Relaxed surfaces of V2OTe2Ba (P4/mmm)

Miller indices refer to the conventional cell with roughly a = 4.2 Å, c = 8.0 Å. A slab's termination, or an adsorbate's site, needn't be the most stable one. Unless it was free, the lattice is the bulk crystal's, which may come from another functional.

A (001) slab (4 Ba, 4 O, 8 Te and 8 V atoms), relaxed in r2SCAN+rVV10 with the first 6 atoms held:
24
Lattice="5.9077 0 0 0 5.9077 0 0 0 31.3255" pbc="T T F"
Te 2.954 0 13.723
Te 0 2.954 13.723
Ba 0 0 15.663
Ba 2.954 2.954 15.663
Te 2.954 0 17.602
Te 0 2.954 17.602
Ba 0 0 8.677
Te 2.954 0 9.871
Te 0 2.954 9.871
O 0 0 11.456
V 1.489 1.489 11.784
V 4.418 1.49 11.784
V 1.49 4.418 11.784
V 4.418 4.418 11.784
O 2.954 2.954 11.955
O 0 0 19.37
V 1.464 1.464 19.542
V 4.444 1.464 19.542
V 1.464 4.444 19.542
V 4.443 4.443 19.542
O 2.954 2.954 19.869
Te 2.954 0 21.455
Te 0 2.954 21.455
Ba 2.954 2.954 22.649

A (001) slab (2 Ba, 2 O, 4 Te and 4 V atoms, net moment 0.6 μB), relaxed in r2SCAN+rVV10 with the first 6 atoms held:
12
Lattice="4.1774 0 0 0 4.1774 0 0 0 29.3861" pbc="T T F"
O 0 0 11.781
V 2.089 0 11.781
V 0 2.089 11.781
Te 2.089 2.089 13.723
Ba 0 0 15.663
Te 2.089 2.089 17.602
Ba 0 0 8.308
Te 2.089 2.089 9.87
O 0 0 19.486
V 2.089 0 19.609
V 0 2.089 19.608
Te 2.089 2.089 21.452
